Relaxed surfaces of CeTi2O6 (C2/m)

Miller indices refer to the conventional cell with roughly a = 9.8 Å, b = 3.8 Å, c = 6.9 Å, beta = 119.2°. A slab's termination, or an adsorbate's site, needn't be the most stable one. Unless it was free, the lattice is the bulk crystal's, which may come from another functional.

A (110) slab with H added as an adsorbate (3 Ce, 1 H, 18 O and 6 Ti atoms, net moment 1 μB), relaxed in r2SCAN+U with the first 9 atoms held:
28
Lattice="5.2831 0 0 -2.1189 6.1617 0 0 0 24.8848" pbc="T T F"
O -1.858 5.82 6.514
O 2.856 2.977 6.836
Ti -1.128 4.353 7.274
O 0.69 4.946 7.582
O -0.03 2.555 7.686
Ce 4.041 0.664 7.77
Ti 1.63 3.181 8.216
O 3.179 4.59 8.781
O 2.249 1.54 8.939
O 4.37 0.494 10.048
O 1.319 3.689 10.224
Ti 2.89 5.033 10.67
Ce 2.563 1.397 11.181
O -0.708 5.609 11.19
O 3.796 3.284 11.258
Ti 0.195 3.872 11.712
O 1.807 5.188 12.265
O 0.802 2.252 12.418
O 2.915 1.139 13.574
O -0.111 4.33 13.69
Ti 1.511 5.712 14.071
Ce 1.063 2.134 14.647
O -0.046 0.139 14.765
O 2.346 3.969 14.917
Ti -1.166 4.51 15.166
O 0.245 5.914 15.789
O -0.456 3.167 16.054
H 0.735 5.631 16.568

A (110) slab with H added as an adsorbate (3 Ce, 1 H, 18 O and 6 Ti atoms, net moment 1 μB), relaxed in r2SCAN+U with the first 9 atoms held:
28
Lattice="5.2831 0 0 -2.1189 6.1617 0 0 0 24.8848" pbc="T T F"
O -1.858 5.82 6.514
O 2.856 2.977 6.836
Ti -1.128 4.353 7.274
O 0.69 4.946 7.582
O -0.03 2.555 7.686
Ce 4.041 0.664 7.77
Ti 1.63 3.181 8.216
O 3.179 4.59 8.781
O 2.249 1.54 8.939
O 4.363 0.486 10.054
O 1.326 3.667 10.227
Ti 2.895 5.033 10.702
Ce 2.557 1.417 11.149
O 3.81 3.284 11.242
O -0.706 5.613 11.223
Ti 0.216 3.859 11.721
O 1.798 5.147 12.279
O 0.81 2.228 12.416
O 3.013 1.254 13.516
O -0.08 4.298 13.705
Ti 1.402 5.803 14.09
O 5.203 0.018 14.708
Ce 1.033 1.982 14.659
Ti -0.975 4.582 15.256
O 2.363 3.871 15.38
O 0.232 5.942 15.633
O -0.296 3.136 16.055
H 1.862 4.169 16.154

A (110) slab with H added as an adsorbate (3 Ce, 1 H, 18 O and 6 Ti atoms, net moment 1 μB), relaxed in r2SCAN+U with the first 9 atoms held:
28
Lattice="5.2831 0 0 -2.1189 6.1617 0 0 0 24.8848" pbc="T T F"
O -1.858 5.82 6.514
O 2.856 2.977 6.836
Ti -1.128 4.353 7.274
O 0.69 4.946 7.582
O -0.03 2.555 7.686
Ce 4.041 0.664 7.77
Ti 1.63 3.181 8.216
O 3.179 4.59 8.781
O 2.249 1.54 8.939
O 4.384 0.509 10.02
O 1.316 3.681 10.219
Ti 2.877 5.039 10.699
Ce 2.599 1.397 11.167
O 3.81 3.298 11.242
O -0.724 5.63 11.22
Ti 0.212 3.891 11.711
O 1.76 5.226 12.226
O 0.842 2.269 12.444
O 3.072 1.236 13.471
O -0.106 4.37 13.7
Ti 1.329 5.737 14.146
Ce 1.237 2.18 14.625
O 2.427 4.107 14.749
O 4.986 0.33 15.279
Ti -1.095 4.578 15.255
O 0.128 6.053 15.545
H 4.543 0.75 16.029
O -0.433 3.188 16.056

A (110) slab with H added as an adsorbate (3 Ce, 1 H, 18 O and 6 Ti atoms, net moment 1 μB), relaxed in r2SCAN+U with the first 9 atoms held:
28
Lattice="5.2831 0 0 -2.1189 6.1617 0 0 0 24.8848" pbc="T T F"
O -1.858 5.82 6.514
O 2.856 2.977 6.836
Ti -1.128 4.353 7.274
O 0.69 4.946 7.582
O -0.03 2.555 7.686
Ce 4.041 0.664 7.77
Ti 1.63 3.181 8.216
O 3.179 4.59 8.781
O 2.249 1.54 8.939
O 4.369 0.49 10.048
O 1.31 3.682 10.213
Ti 2.877 5.026 10.706
Ce 2.579 1.398 11.159
O 3.807 3.284 11.232
O -0.723 5.618 11.234
Ti 0.211 3.88 11.703
O 1.773 5.154 12.266
O 0.837 2.267 12.425
O 3.028 1.208 13.454
O -0.136 4.315 13.722
Ti 1.432 5.741 14.156
Ce 1.244 2.078 14.6
O 5.194 0.2 14.786
O 2.395 4.01 14.939
Ti -1.147 4.736 15.139
O 0.196 6.041 15.578
O -0.447 3.24 16.2
H 4.255 2.705 16.747

A (110) slab (3 Ce, 18 O and 6 Ti atoms), relaxed in r2SCAN+U with the first 9 atoms held:
27
Lattice="5.2831 0 0 -2.1189 6.1617 0 0 0 24.8848" pbc="T T F"
O -1.858 5.82 6.514
O 2.856 2.977 6.836
Ti -1.128 4.353 7.274
O 0.69 4.946 7.582
O -0.03 2.555 7.686
Ce 4.041 0.664 7.77
Ti 1.63 3.181 8.216
O 3.179 4.59 8.781
O 2.249 1.54 8.939
O 4.366 0.514 10.004
O 1.32 3.686 10.192
Ti 2.868 5.033 10.695
Ce 2.598 1.38 11.195
O 3.788 3.291 11.236
O -0.713 5.627 11.151
Ti 0.207 3.889 11.69
O 1.755 5.234 12.194
O 0.829 2.245 12.381
O 2.944 1.217 13.447
O -0.104 4.327 13.605
Ti 1.448 5.736 14.17
Ce 1.152 2.095 14.614
O -0.058 0.204 14.696
O 2.387 3.974 14.802
Ti -1.079 4.566 15.112
O 0.219 5.942 15.549
O -0.349 3.102 15.875
